Relaxed structures from a DFT study of an O vacancy holding one H in amorphous In-Ga-Zn oxide (In:Ga:Zn = 1:3:2)

They can include metastable forms and reference structures, such as a clean host or a free molecule. Learned potentials proposed many of the starting structures, and made any amorphous part.

A periodic cell (Ga36HIn12O95Zn24, charge +1), relaxed in r2SCAN:
168
Lattice="12.808 0 0 0 12.808 0 0 0 12.808" pbc="T T T"
Ga 4.897 7.848 0.006
O 0.515 2.824 0.184
O 1.552 9.733 0.224
Ga 1.856 7.918 0.29
Ga 4.869 4.75 0.378
O 10.517 1.624 0.512
O 7.859 12.606 0.546
O 9.956 4.561 0.776
O 10.342 7.815 0.775
O 4.759 9.532 0.798
In 1.663 1.012 0.888
O 7.914 2.349 0.861
Ga 8.088 10.851 0.862
O 5.144 0.348 1.135
O 5.121 6.425 1.199
O 12.086 10.684 1.432
O 2.666 12.001 1.431
Ga 6.844 0.959 1.533
In 10.898 12.456 1.501
O 5.467 3.511 1.62
Ga 9.946 2.935 1.712
O 7.949 7.081 1.658
Zn 9.634 6.153 1.835
Ga 0.474 3.59 1.952
O 2.413 7.684 2.037
O 9.491 10.881 2.088
O 0.126 0.297 2.235
O 2.121 2.667 2.163
Zn 0.969 11.245 2.235
In 10.877 9.206 2.29
O 7.042 10.35 2.296
Ga 6.426 6.71 2.526
Ga 4.104 12.444 2.506
Ga 5.359 9.616 2.605
O 11.659 3.041 2.741
O 0.713 5.191 2.764
O 12.38 7.959 2.917
In 3.937 3.072 3.009
Zn 7 3.453 3.031
Zn 2.464 5.99 3.101
O 10.217 0.678 3.206
O 8.922 3.045 3.328
Ga 1.311 8.437 3.311
O 6.96 0.975 3.364
O 5.732 8.07 3.507
O 4.495 10.967 3.491
O 3.805 1.007 3.733
O 3.949 5.031 3.735
O 10.044 5.814 3.702
Ga 8.3 10.44 3.726
O 6.909 5.44 3.842
O 1.344 10.176 3.786
O 9.574 9.097 3.927
In 12.163 1.119 4.024
Ga 8.665 1.068 4.101
In 12.256 6.274 4.18
Zn 10.609 3.8 4.34
O 5.587 3.074 4.477
O 1.596 7.139 4.629
Ga 8.517 5.71 4.848
O 8.688 11.979 4.912
Zn 5.498 1.204 5.035
O 1.064 1.951 4.961
O 12.101 11.985 4.979
Ga 5.276 4.871 5.1
Ga 2.573 1.032 5.245
O 7.13 9.952 5.164
Ga 0.782 11.012 5.359
O 4.151 8.858 5.537
O 2.318 12.035 5.511
O 11.199 2.255 5.577
O 11.895 4.777 5.587
Zn 6.067 8.373 5.559
Ga 9.804 8.439 5.601
O 11.467 7.683 5.655
In 4.07 10.858 5.676
H 9.139 4.52 5.754
O 8.367 1.633 5.887
O 8.392 7.255 5.898
Zn 10.486 11.643 5.906
O 5.649 12.32 5.989
Zn 0.262 3.291 6.168
Ga 7.277 11.498 6.151
In 2.94 7.322 6.268
O 3.892 1.457 6.448
O 6.675 4.754 6.414
O 4.301 5.731 6.468
Zn 7.604 3.175 6.73
O 9.927 9.945 6.688
Ga 10.007 1.689 6.82
O 0.613 9.886 6.775
Ga 12.595 8.238 6.943
O 1.842 3.737 7.243
Zn 10.693 4.849 7.24
O 1.076 7.004 7.39
O 10.526 0.099 7.523
O 6.384 7.883 7.484
Ga 4.052 0.225 7.827
O 9.505 3.103 7.92
Ga 8.07 7.077 7.88
O 3.758 11.223 7.855
O 7.673 11.31 7.942
O 9.894 6.392 7.997
Zn 0.988 5.224 8.132
O 12.164 4.075 8.23
In 5.489 5.037 8.159
O 3.385 8.138 8.15
Ga 9.113 10.222 8.311
Ga 2.483 2.779 8.624
O 11.891 8.653 8.607
O 6.873 3.072 8.675
O 2.589 0.943 8.777
Ga 5.069 7.975 8.77
Zn 0.259 10.289 8.779
O 5.38 0.59 9.04
O 8.866 8.534 9.036
O 4.162 3.505 9.09
O 7.336 5.829 9.05
Ga 10.532 7.59 9.238
Zn 1.795 7.798 9.23
Ga 11.124 12.722 9.271
Ga 8.531 2.67 9.437
O 0.029 12.069 9.394
Ga 3.467 10.319 9.467
Zn 7.048 12.408 9.459
Ga 5.478 2.326 9.633
O 10.035 11.164 9.626
Ga 12.183 3.156 9.782
O 4.937 6.365 9.772
O 1.781 9.633 9.778
O 1.572 5.967 9.921
O 5.042 9.437 9.871
O 8.498 0.884 9.956
O 1.22 2.851 10.096
O 11.333 1.544 10.21
In 1.681 0.161 10.477
Zn 3.336 5.91 10.825
Ga 6.878 6.196 10.811
O 11.13 6.856 10.788
O 3.345 11.555 11.013
O 8.834 3.317 11.13
O 11.57 4.272 11.136
Zn 0.038 5.746 11.066
Zn 6.437 9.817 11.158
O 6.4 11.699 11.163
O 5.893 1.977 11.375
Ga 10.016 10.57 11.381
O 8.632 6.202 11.548
O 11.566 9.612 11.555
Ga 9.854 4.814 11.722
In 4.84 0.202 11.764
Zn 2.172 3.18 11.82
O 6.112 4.844 11.816
O 6.453 7.88 11.754
O 2.921 1.313 11.934
In 8.953 1.003 11.995
O 3.3 7.564 11.98
Zn 12.031 1.611 12.108
Zn 7.094 3.296 12.232
Ga 11.584 7.908 12.235
O 8.47 9.792 12.171
O 10.312 12.142 12.223
O 0.439 12.758 12.185
O 3.265 4.638 12.319
Zn 0.075 10.81 12.366
O 0.358 7.031 12.542
Zn 8.387 7.772 12.717
Zn 3.219 10.601 12.8

A periodic cell (Ga36HIn12O95Zn24, charge +1), relaxed in HSE06:
168
Lattice="12.808 0 0 0 12.808 0 0 0 12.808" pbc="T T T"
Ga 4.899 7.843 0.015
O 0.508 2.814 0.197
O 1.553 9.73 0.224
Ga 1.851 7.917 0.295
Ga 4.878 4.754 0.381
O 10.508 1.615 0.526
O 7.835 12.569 0.548
O 7.883 2.303 0.799
O 9.956 4.557 0.776
O 10.344 7.825 0.785
O 4.763 9.527 0.802
In 1.646 1.006 0.892
Ga 8.102 10.833 0.88
O 5.135 0.339 1.129
O 5.132 6.424 1.204
O 12.081 10.681 1.45
O 2.655 12.007 1.434
Ga 6.836 0.94 1.523
In 10.896 12.448 1.519
O 5.462 3.514 1.623
Ga 9.982 2.943 1.714
O 7.948 7.078 1.664
Zn 9.635 6.152 1.833
Ga 0.481 3.581 1.962
O 2.389 7.674 2.041
O 9.499 10.873 2.1
O 0.117 0.296 2.238
O 2.127 2.66 2.155
Zn 0.967 11.246 2.243
In 10.881 9.201 2.297
O 7.059 10.325 2.309
Ga 6.428 6.711 2.534
Ga 4.096 12.441 2.499
Ga 5.367 9.617 2.604
O 11.666 3.036 2.744
O 0.7 5.179 2.78
O 12.368 7.952 2.941
In 3.939 3.067 2.997
Zn 6.992 3.441 3.043
Zn 2.451 5.984 3.116
O 10.226 0.664 3.221
O 6.969 0.99 3.347
O 8.924 3.034 3.294
Ga 1.299 8.426 3.317
O 5.729 8.072 3.503
O 4.5 10.968 3.478
O 3.797 1.006 3.719
O 3.932 5.008 3.74
O 10.045 5.805 3.702
Ga 8.31 10.43 3.738
O 6.907 5.44 3.847
O 1.324 10.163 3.785
O 9.596 9.104 3.938
In 12.162 1.11 4.03
Ga 8.667 1.07 4.093
In 12.25 6.268 4.189
Zn 10.606 3.794 4.344
O 5.57 3.066 4.469
O 1.6 7.142 4.635
Ga 8.518 5.717 4.837
O 1.062 1.938 4.95
O 8.683 11.978 4.91
Zn 5.483 1.195 5.029
O 12.109 11.991 4.989
Ga 5.256 4.854 5.104
Ga 2.567 1.018 5.225
O 7.155 9.939 5.177
Ga 0.782 11.007 5.354
O 4.147 8.88 5.537
O 2.319 12.022 5.49
O 11.21 2.252 5.574
O 11.89 4.777 5.588
Zn 6.057 8.386 5.561
Ga 9.814 8.44 5.609
H 9.106 4.498 5.737
O 11.469 7.673 5.667
In 4.073 10.87 5.67
O 8.388 1.651 5.87
O 8.414 7.245 5.904
Zn 10.486 11.649 5.904
O 5.657 12.298 5.956
Zn 0.273 3.292 6.155
Ga 7.283 11.49 6.15
In 2.95 7.337 6.261
O 3.876 1.427 6.433
O 6.635 4.726 6.422
O 4.297 5.75 6.455
O 9.938 9.949 6.689
Ga 10.016 1.694 6.813
Zn 7.624 3.184 6.76
O 0.607 9.887 6.764
Ga 12.604 8.237 6.941
O 1.835 3.729 7.25
Zn 10.707 4.859 7.26
O 1.09 7.01 7.378
O 10.537 0.111 7.524
O 6.386 7.883 7.482
Ga 4.031 0.23 7.832
O 3.747 11.234 7.849
O 9.517 3.086 7.931
Ga 8.072 7.088 7.885
O 7.694 11.322 7.937
O 9.887 6.393 8.011
Zn 0.998 5.231 8.135
O 3.397 8.149 8.132
O 12.172 4.093 8.248
In 5.475 5.056 8.15
Ga 9.131 10.239 8.31
Ga 2.483 2.792 8.637
O 11.899 8.653 8.597
O 6.904 3.073 8.69
O 2.602 0.96 8.813
Ga 5.071 7.974 8.765
Zn 0.278 10.295 8.762
O 5.408 0.605 8.968
O 4.178 3.505 9.047
O 7.314 5.855 9.05
O 8.879 8.55 9.021
Ga 10.536 7.602 9.229
Zn 1.809 7.805 9.209
Ga 11.15 12.732 9.263
O 0.05 12.078 9.385
Ga 8.551 2.653 9.451
Ga 3.475 10.325 9.458
Zn 7.047 12.419 9.456
Ga 5.483 2.322 9.589
O 10.05 11.178 9.632
Ga 12.196 3.174 9.795
O 4.918 6.366 9.755
O 1.795 9.64 9.762
O 1.57 5.987 9.922
O 5.042 9.438 9.858
O 8.495 0.885 10.003
O 1.234 2.896 10.102
O 11.365 1.55 10.202
In 1.689 0.144 10.49
Zn 3.33 5.913 10.835
Ga 6.887 6.197 10.816
O 11.131 6.889 10.782
O 3.348 11.56 11.012
O 8.832 3.327 11.127
O 11.565 4.294 11.133
Zn 0.028 5.777 11.061
O 6.362 11.709 11.145
Zn 6.424 9.826 11.155
O 5.836 1.982 11.34
Ga 10.012 10.586 11.387
O 8.638 6.204 11.549
O 11.55 9.624 11.571
Ga 9.847 4.806 11.726
In 4.829 0.212 11.77
Zn 2.175 3.169 11.842
O 6.119 4.858 11.825
O 6.446 7.879 11.752
In 8.934 0.988 12.034
O 2.902 1.295 11.95
O 3.301 7.559 12.002
Zn 12.021 1.593 12.114
Zn 7.07 3.275 12.184
Ga 11.574 7.919 12.237
O 8.469 9.798 12.174
O 0.439 12.751 12.183
O 3.28 4.628 12.32
O 10.299 12.142 12.255
Zn 0.068 10.803 12.384
O 0.346 7.049 12.547
Zn 8.382 7.769 12.721
Zn 3.216 10.598 12.805

A periodic cell (Ga36HIn12O95Zn24, charge -1), relaxed in r2SCAN:
168
Lattice="12.808 0 0 0 12.808 0 0 0 12.808" pbc="T T T"
Ga 4.869 7.811 0.039
O 0.503 2.824 0.187
O 1.548 9.709 0.225
Ga 1.832 7.893 0.286
Ga 4.835 4.726 0.376
O 10.546 1.613 0.516
O 7.786 12.592 0.503
O 7.904 2.309 0.796
O 10.032 4.566 0.779
O 10.329 7.805 0.8
O 4.752 9.521 0.78
Ga 8.081 10.855 0.804
In 1.664 1.017 0.88
O 5.124 0.36 1.156
O 5.1 6.389 1.219
O 12.114 10.717 1.45
O 2.667 11.998 1.426
Ga 6.837 0.972 1.542
In 10.915 12.477 1.497
O 5.478 3.515 1.614
Ga 10.02 2.943 1.705
O 7.932 7.007 1.678
Zn 9.633 6.122 1.879
Ga 0.477 3.597 1.957
O 2.41 7.677 2.03
O 9.487 10.926 2.014
O 0.147 0.325 2.246
O 2.122 2.67 2.16
In 10.888 9.238 2.249
O 7.062 10.326 2.246
Zn 0.979 11.283 2.269
Ga 4.095 12.455 2.523
Ga 6.408 6.668 2.567
Ga 5.374 9.631 2.582
O 0.705 5.218 2.731
O 11.673 3.061 2.781
O 12.379 7.994 2.934
In 3.95 3.052 2.997
Zn 7.025 3.525 3.102
Zn 2.457 5.989 3.116
O 10.255 0.646 3.238
O 8.911 2.976 3.207
Ga 1.318 8.45 3.302
O 6.981 0.893 3.364
O 5.702 8.076 3.458
O 4.509 10.971 3.48
O 10.066 5.858 3.748
Ga 8.301 10.529 3.689
O 3.793 1.003 3.751
O 3.909 5 3.758
O 1.386 10.186 3.783
O 6.861 5.455 3.926
O 9.656 9.274 3.903
In 12.18 1.145 4.044
Ga 8.684 1.104 4.099
In 12.25 6.285 4.174
O 5.572 3.056 4.419
Zn 10.546 3.824 4.436
O 1.6 7.163 4.621
O 8.723 12.004 4.933
O 1.069 1.951 5.015
Ga 8.566 5.777 4.988
O 12.167 12.002 4.985
Zn 5.563 1.252 5.1
H 8.83 4.111 5.121
Ga 5.219 4.841 5.146
O 7.047 10.075 5.067
Ga 2.59 1.04 5.272
Ga 0.839 11.019 5.367
Zn 6.18 8.363 5.475
Ga 9.78 8.509 5.535
O 4.222 8.858 5.538
O 2.38 12.029 5.523
O 11.196 2.256 5.599
O 11.908 4.832 5.607
O 8.205 7.543 5.582
O 11.412 7.678 5.691
In 4.158 10.857 5.674
O 8.381 1.697 5.857
Zn 10.528 11.664 5.872
O 5.689 12.365 6.058
Zn 0.173 3.27 6.245
Ga 7.321 11.518 6.173
In 2.961 7.363 6.263
O 3.907 1.471 6.476
O 6.469 4.548 6.497
O 4.237 5.738 6.5
O 9.98 9.978 6.646
Zn 8.078 3.624 6.736
Ga 9.979 1.656 6.828
O 0.649 9.876 6.759
O 9.001 5.596 6.908
Ga 12.591 8.249 6.95
O 1.833 3.718 7.257
Zn 10.921 5.401 7.37
O 1.095 7.004 7.361
O 6.348 7.834 7.432
O 10.537 0.065 7.516
Ga 4.081 0.214 7.835
Ga 7.979 6.957 7.752
O 3.8 11.207 7.849
O 9.478 2.952 8.034
O 7.696 11.177 7.958
O 12.133 3.974 8.136
Zn 0.956 5.213 8.108
In 5.438 4.917 8.233
O 3.36 8.243 8.155
Ga 9.164 10.058 8.28
Ga 2.434 2.726 8.627
O 11.967 8.676 8.647
Ga 5.05 7.907 8.727
O 9.058 8.245 8.71
O 2.571 0.887 8.759
Zn 0.269 10.292 8.789
O 6.797 3.153 8.894
Ga 10.792 7.236 9.016
O 5.384 0.556 9.082
O 7.291 5.873 9.104
O 4.075 3.436 9.188
Zn 1.751 7.8 9.206
Ga 11.085 12.671 9.269
Ga 3.482 10.238 9.414
O 0.008 12.057 9.407
Ga 8.441 2.584 9.48
Zn 7.038 12.308 9.461
O 10.021 11.063 9.606
Ga 5.427 2.287 9.719
Ga 12.112 3.102 9.71
O 4.83 6.321 9.725
O 5.065 9.371 9.845
O 1.782 9.633 9.807
O 1.521 5.963 9.908
O 8.442 0.801 10.001
O 1.155 2.78 10.087
O 11.291 1.492 10.209
In 1.683 0.117 10.475
Zn 3.281 5.884 10.821
O 11.078 6.812 10.824
Ga 6.886 6.174 10.85
O 3.353 11.517 11.007
O 11.552 4.213 11.093
Zn 12.796 5.721 11.055
O 8.835 3.264 11.162
Zn 6.389 9.754 11.184
O 6.37 11.623 11.173
Ga 10.023 10.543 11.378
O 5.829 1.937 11.461
O 8.598 6.136 11.633
O 11.57 9.605 11.615
Ga 9.858 4.782 11.719
In 4.835 0.142 11.794
Zn 2.143 3.158 11.781
O 6.053 4.822 11.793
O 6.431 7.838 11.789
O 2.902 1.292 11.922
In 8.936 1.007 12.023
O 3.285 7.532 11.991
Zn 12.036 1.617 12.071
O 8.473 9.745 12.148
Zn 7.062 3.292 12.221
Ga 11.551 7.879 12.227
O 10.287 12.129 12.211
O 0.433 12.747 12.189
O 3.221 4.616 12.325
Zn 0.086 10.803 12.379
O 0.337 7.008 12.543
Zn 8.387 7.74 12.758
Zn 3.207 10.581 12.788

A periodic cell (Ga36HIn12O95Zn24, charge -1), relaxed in HSE06:
168
Lattice="12.808 0 0 0 12.808 0 0 0 12.808" pbc="T T T"
Ga 4.879 7.807 0.043
O 0.491 2.81 0.201
O 1.551 9.7 0.23
Ga 1.831 7.887 0.293
Ga 4.84 4.743 0.372
O 10.536 1.603 0.529
O 7.761 12.556 0.496
O 7.865 2.269 0.774
O 10.035 4.548 0.803
O 10.336 7.814 0.807
O 4.76 9.514 0.783
Ga 8.101 10.839 0.818
In 1.648 1.008 0.883
O 5.117 0.344 1.152
O 5.113 6.394 1.225
O 2.656 12.001 1.429
Ga 6.831 0.936 1.544
O 12.108 10.716 1.465
In 10.916 12.471 1.515
O 5.469 3.529 1.604
Ga 10.052 2.93 1.729
O 7.932 6.985 1.681
Zn 9.639 6.117 1.888
Ga 0.483 3.585 1.967
O 2.393 7.661 2.034
O 9.498 10.922 2.026
O 2.126 2.662 2.146
O 0.138 0.325 2.249
In 10.9 9.233 2.256
O 7.084 10.3 2.252
Zn 0.977 11.285 2.274
Ga 4.084 12.45 2.517
Ga 6.413 6.667 2.58
Ga 5.388 9.633 2.58
O 0.692 5.202 2.747
O 11.684 3.05 2.793
O 12.374 7.979 2.941
In 3.953 3.045 2.973
Zn 7.022 3.521 3.102
Zn 2.442 5.978 3.135
O 10.262 0.649 3.243
O 8.907 2.965 3.194
Ga 1.311 8.437 3.304
O 6.992 0.88 3.357
O 5.709 8.08 3.456
O 4.52 10.973 3.466
O 3.781 1.004 3.732
Ga 8.315 10.518 3.696
O 3.887 4.968 3.764
O 10.067 5.852 3.759
O 1.365 10.172 3.776
O 9.674 9.272 3.903
O 6.854 5.46 3.951
Ga 8.686 1.102 4.096
In 12.18 1.141 4.051
In 12.248 6.281 4.181
O 5.562 3.044 4.387
Zn 10.547 3.821 4.451
O 1.606 7.166 4.627
O 8.729 11.998 4.926
O 1.065 1.942 5.008
Ga 8.572 5.78 4.996
O 12.177 12.008 4.987
Zn 5.55 1.249 5.094
H 8.818 4.106 5.116
Ga 5.202 4.821 5.143
O 7.075 10.064 5.072
Ga 2.583 1.032 5.249
Ga 0.842 11.015 5.354
Zn 6.167 8.377 5.474
Ga 9.804 8.519 5.537
O 4.21 8.89 5.524
O 2.381 12.022 5.495
O 11.204 2.254 5.604
O 11.903 4.839 5.612
O 8.246 7.543 5.603
O 11.435 7.693 5.679
In 4.161 10.879 5.665
O 8.4 1.692 5.849
Zn 10.534 11.676 5.873
O 5.7 12.349 6.021
Zn 0.175 3.274 6.245
Ga 7.329 11.516 6.163
In 2.973 7.389 6.253
O 3.892 1.444 6.457
O 6.386 4.423 6.52
O 4.262 5.788 6.473
O 9.998 9.988 6.643
O 0.659 9.879 6.744
Ga 9.983 1.663 6.829
Zn 8.056 3.619 6.764
O 8.943 5.569 6.923
Ga 12.607 8.252 6.941
O 1.823 3.717 7.269
Zn 10.893 5.394 7.376
O 1.116 7.016 7.35
O 6.344 7.837 7.412
O 10.556 0.08 7.518
Ga 7.98 6.984 7.75
Ga 4.057 0.229 7.841
O 3.795 11.227 7.838
O 7.718 11.195 7.945
O 9.464 2.931 8.046
O 12.125 3.982 8.148
Zn 0.949 5.223 8.108
O 3.371 8.296 8.134
In 5.421 4.925 8.237
Ga 9.184 10.083 8.273
Ga 2.423 2.742 8.648
O 11.974 8.699 8.621
Ga 5.05 7.893 8.71
O 9.058 8.274 8.696
O 2.574 0.905 8.794
Zn 0.297 10.302 8.762
O 5.415 0.584 9.011
O 6.817 3.196 8.961
Ga 10.795 7.269 8.997
O 7.244 5.943 9.113
O 4.081 3.428 9.159
Zn 1.764 7.811 9.184
Ga 11.12 12.682 9.259
Ga 3.495 10.212 9.371
O 0.035 12.065 9.399
Ga 8.45 2.575 9.505
Zn 7.035 12.321 9.451
O 10.037 11.084 9.609
Ga 5.428 2.287 9.691
Ga 12.121 3.124 9.726
O 4.754 6.314 9.668
O 5.076 9.358 9.825
O 1.797 9.644 9.796
O 1.506 5.988 9.903
O 8.429 0.807 10.042
O 1.161 2.838 10.096
O 11.32 1.499 10.203
In 1.705 0.083 10.491
Zn 3.26 5.885 10.826
O 11.099 6.874 10.795
Ga 6.936 6.171 10.878
Zn 12.776 5.762 11.041
O 3.365 11.515 11.01
O 11.539 4.242 11.09
O 6.341 11.626 11.146
O 8.831 3.251 11.186
Zn 6.389 9.754 11.167
O 5.769 1.931 11.44
Ga 10.021 10.562 11.379
O 8.639 6.132 11.641
O 11.557 9.624 11.632
In 4.828 0.135 11.803
Zn 2.142 3.144 11.806
Ga 9.852 4.74 11.754
O 6.069 4.839 11.803
O 6.437 7.83 11.79
O 2.881 1.273 11.937
O 3.29 7.523 12.013
In 8.917 0.993 12.056
Zn 12.028 1.588 12.078
O 8.479 9.75 12.149
Zn 7.021 3.256 12.201
Ga 11.546 7.896 12.225
O 10.274 12.131 12.239
O 0.435 12.735 12.186
O 3.234 4.608 12.32
Zn 0.086 10.794 12.398
O 0.326 7.024 12.551
Zn 8.398 7.74 12.771
Zn 3.206 10.57 12.789

A periodic cell (Ga36HIn12O95Zn24, charge +1), relaxed in r2SCAN:
168
Lattice="12.808 0 0 0 12.808 0 0 0 12.808" pbc="T T T"
Ga 4.887 7.837 0.038
Zn 3.214 10.6 0.005
O 0.508 2.841 0.16
O 1.544 9.734 0.169
Ga 1.852 7.93 0.27
Ga 4.857 4.753 0.401
O 10.516 1.62 0.524
O 7.843 12.546 0.596
O 9.993 4.493 0.717
O 7.846 2.277 0.793
O 10.346 7.862 0.754
O 4.768 9.541 0.797
In 1.631 1.007 0.868
Ga 8.119 10.808 0.906
O 5.107 0.334 1.144
O 5.116 6.421 1.24
O 12.093 10.677 1.43
O 2.636 11.995 1.427
Ga 6.813 0.924 1.539
In 10.895 12.444 1.509
O 5.457 3.513 1.641
Zn 9.647 6.127 1.611
O 7.959 7.038 1.663
Ga 10.072 2.937 1.771
Ga 0.503 3.603 1.93
O 2.484 7.759 2.007
O 9.518 10.835 2.144
O 0.102 0.313 2.237
O 2.116 2.629 2.15
In 10.919 9.176 2.325
O 7.064 10.28 2.319
Zn 0.937 11.28 2.262
Ga 4.069 12.423 2.512
Ga 6.45 6.697 2.574
Ga 5.359 9.6 2.612
O 0.83 5.225 2.659
O 11.715 3.085 2.765
O 12.485 8.018 2.938
In 3.924 3.033 3.006
Zn 6.999 3.476 3.033
Zn 2.571 6.047 2.984
O 10.201 0.712 3.178
O 8.914 3.062 3.276
Ga 1.406 8.501 3.311
O 6.942 0.958 3.368
O 10.419 5.915 3.382
O 5.725 8.062 3.524
O 4.49 10.951 3.495
O 3.786 0.984 3.744
Ga 8.32 10.36 3.748
O 3.875 4.968 3.765
O 1.413 10.235 3.8
O 6.806 5.427 3.911
H 9.938 6.601 3.862
O 9.554 8.96 3.933
In 12.131 1.21 4.005
Ga 8.649 1.029 4.085
In 12.465 6.253 4.141
O 5.584 3.051 4.497
Zn 10.285 3.977 4.572
O 1.694 7.156 4.588
O 8.703 11.938 4.89
O 12.095 12.024 4.948
Zn 5.49 1.174 5.023
O 1.046 1.951 4.986
Ga 5.25 4.85 5.055
O 7.16 9.918 5.198
Ga 2.559 1.04 5.262
Ga 8.247 5.396 5.361
Ga 0.772 11.054 5.356
O 11.921 4.815 5.541
O 11.134 2.32 5.555
O 11.439 7.636 5.633
Zn 6.096 8.35 5.603
O 4.178 8.841 5.575
O 2.319 12.048 5.57
Ga 9.762 8.386 5.658
In 4.059 10.84 5.683
O 8.349 1.561 5.879
Zn 10.5 11.628 5.888
O 8.312 7.238 5.984
O 5.647 12.293 5.976
Zn 0.232 3.317 6.148
Ga 7.285 11.491 6.143
In 2.974 7.283 6.273
O 3.896 1.46 6.448
O 6.764 4.706 6.417
O 4.39 5.713 6.471
O 0.572 9.894 6.74
O 9.933 9.93 6.69
Ga 10.003 1.679 6.81
Zn 7.546 3.021 6.798
Ga 12.573 8.234 6.904
O 1.827 3.76 7.225
Zn 10.682 4.926 7.165
O 1.066 7.001 7.34
O 10.536 0.089 7.504
O 6.369 7.917 7.568
Ga 4.037 0.216 7.817
O 9.454 3.065 7.916
O 3.757 11.213 7.871
O 7.68 11.325 7.939
O 9.892 6.427 8.021
Ga 8.066 7.147 7.969
Zn 0.956 5.236 8.118
O 12.123 4.086 8.176
In 5.516 5.047 8.19
O 3.376 8.049 8.164
Ga 9.123 10.249 8.313
Ga 2.472 2.795 8.597
O 11.922 8.647 8.594
O 6.84 3.074 8.688
Zn 0.265 10.302 8.742
O 2.594 0.96 8.774
Ga 5.042 7.979 8.831
O 5.388 0.591 8.997
O 4.149 3.523 9.069
O 7.347 5.833 9.079
O 8.89 8.575 9.085
Zn 1.758 7.799 9.21
Ga 10.559 7.615 9.251
Ga 11.132 12.729 9.256
Ga 8.517 2.64 9.448
O 0.038 12.081 9.362
Ga 3.449 10.351 9.501
Zn 7.029 12.4 9.465
Ga 5.429 2.314 9.62
O 10.042 11.186 9.629
Ga 12.168 3.164 9.73
O 1.772 9.634 9.749
O 4.947 6.354 9.812
O 1.552 5.97 9.911
O 4.992 9.435 9.931
O 8.464 0.872 10.001
O 1.205 2.867 10.065
O 11.328 1.554 10.18
In 1.657 0.187 10.466
Zn 3.318 5.908 10.826
Ga 6.871 6.196 10.843
O 11.135 6.867 10.796
O 3.314 11.575 11.023
O 8.797 3.326 11.115
O 11.559 4.271 11.088
Zn 0.028 5.744 11.072
Zn 6.401 9.832 11.205
O 6.363 11.711 11.167
O 5.819 1.99 11.363
Ga 10.006 10.577 11.38
O 11.567 9.633 11.525
O 8.632 6.202 11.576
Ga 9.844 4.79 11.679
In 4.807 0.21 11.78
Zn 2.157 3.189 11.804
O 6.103 4.852 11.846
O 6.446 7.883 11.78
O 2.892 1.321 11.925
O 3.305 7.551 11.987
In 8.907 0.99 12.052
Zn 12 1.646 12.089
Zn 7.054 3.282 12.215
Ga 11.597 7.938 12.223
O 8.463 9.792 12.177
O 0.404 12.774 12.166
O 3.256 4.638 12.328
O 10.28 12.134 12.252
Zn 0.069 10.826 12.358
O 0.353 7.033 12.548
Zn 8.362 7.797 12.72
